Relaxed structures from a DFT study of a free-standing (100) film of 8 cation layers cut from tetragonal (P42/nmc) ZrO2; indexed on a 3.6 × 3.6 × 5.2 Å cell, at -1.5% biaxial strain, bare

They can include metastable forms, forms that only their symmetry keeps from distorting, and reference structures, such as a clean host or a free molecule. Many lattices were held, and may come from another functional. Learned potentials proposed many of the starting structures, and made any amorphous part.

A bulk crystal (ZrO2), relaxed in r2SCAN+rVV10 with the lattice of the film's plane held:
{"group": "Pmmn", "origin": 2, "cell": {"a": 3.541, "b": 3.637, "c": 5.126}, "sites": [["O", "2b", 0.25, 0.75, 0.0435], ["O", "2b", 0.25, 0.75, 0.5465], ["Zr", "2a", 0.25, 0.25, 0.7484]]}

A film (32 O and 16 Zr atoms), relaxed in r2SCAN+rVV10:
48
Lattice="5.1258 0 0 0 7.0816 0 0 0 27.2" pbc="T T F"
O 0.398 1.757 6.983
O 0.398 5.298 6.983
O 2.84 1.759 7.055
O 2.84 5.299 7.055
Zr 1.551 3.528 7.362
Zr 1.551 7.069 7.362
Zr 4.168 1.758 8.586
Zr 4.168 5.299 8.586
O 0.188 3.528 8.848
O 0.188 7.069 8.848
O 2.801 3.529 8.96
O 2.801 7.07 8.96
O 3.737 1.759 10.74
O 3.737 5.3 10.74
O 1.218 1.759 10.854
O 1.218 5.3 10.854
Zr 2.264 3.53 11.045
Zr 2.264 7.07 11.045
Zr 4.915 1.76 12.435
Zr 4.915 5.301 12.435
O 0.849 3.53 12.64
O 0.849 7.071 12.64
O 3.456 3.531 12.7
O 3.456 7.072 12.7
O 4.28 1.761 14.5
O 4.28 5.301 14.5
O 1.761 1.762 14.562
O 1.761 5.303 14.562
Zr 2.819 3.532 14.765
Zr 2.819 7.073 14.765
Zr 0.343 1.763 16.155
Zr 0.343 5.303 16.155
O 1.39 3.533 16.346
O 1.39 7.073 16.346
O 3.996 3.532 16.46
O 3.996 7.073 16.46
O 4.931 1.762 18.24
O 4.931 5.303 18.24
O 2.418 1.763 18.353
O 2.418 5.304 18.353
Zr 3.562 3.533 18.615
Zr 3.562 7.074 18.615
Zr 1.053 1.763 19.839
Zr 1.053 5.304 19.839
O 4.888 3.533 20.146
O 4.888 7.074 20.146
O 2.204 3.534 20.217
O 2.204 7.075 20.217
